Relaxed crystal structures

CaNi2As2 (P4/nmm), relaxed in r2SCAN:
{"group": "P4/nmm", "origin": 2, "cell": {"a": 4.121, "c": 9.528}, "sites": [["Ca", "2c", 0.25, 0.25, 0.248], ["Ni", "2a", 0.75, 0.25, 0], ["Ni", "2c", 0.25, 0.25, 0.6219], ["As", "2b", 0.75, 0.25, 0.5], ["As", "2c", 0.25, 0.25, 0.8688]]}

SrNi2As2 (P4/nmm), relaxed in r2SCAN:
{"group": "P4/nmm", "origin": 2, "cell": {"a": 4.225, "c": 9.637}, "sites": [["Sr", "2c", 0.25, 0.25, 0.249], ["Ni", "2a", 0.75, 0.25, 0], ["Ni", "2c", 0.25, 0.25, 0.6164], ["As", "2b", 0.75, 0.25, 0.5], ["As", "2c", 0.25, 0.25, 0.8731]]}

SrPt2As2 (P4/nmm), relaxed in r2SCAN:
{"group": "P4/nmm", "origin": 2, "cell": {"a": 4.509, "c": 9.853}, "sites": [["Sr", "2c", 0.25, 0.25, 0.2517], ["Pt", "2a", 0.75, 0.25, 0], ["Pt", "2c", 0.25, 0.25, 0.6175], ["As", "2b", 0.75, 0.25, 0.5], ["As", "2c", 0.25, 0.25, 0.8723]]}

BaNi2Sb2 (P4/nmm), relaxed in r2SCAN:
{"group": "P4/nmm", "origin": 2, "cell": {"a": 4.593, "c": 10.409}, "sites": [["Ba", "2c", 0.25, 0.25, 0.2433], ["Ni", "2a", 0.75, 0.25, 0], ["Ni", "2c", 0.25, 0.25, 0.6177], ["Sb", "2b", 0.75, 0.25, 0.5], ["Sb", "2c", 0.25, 0.25, 0.8801]]}

BaPd2As2 (P4/nmm), relaxed in r2SCAN:
{"group": "P4/nmm", "origin": 2, "cell": {"a": 4.559, "c": 10.174}, "sites": [["Ba", "2c", 0.25, 0.25, 0.2516], ["Pd", "2a", 0.75, 0.25, 0], ["Pd", "2c", 0.25, 0.25, 0.6144], ["As", "2b", 0.75, 0.25, 0.5], ["As", "2c", 0.25, 0.25, 0.8752]]}
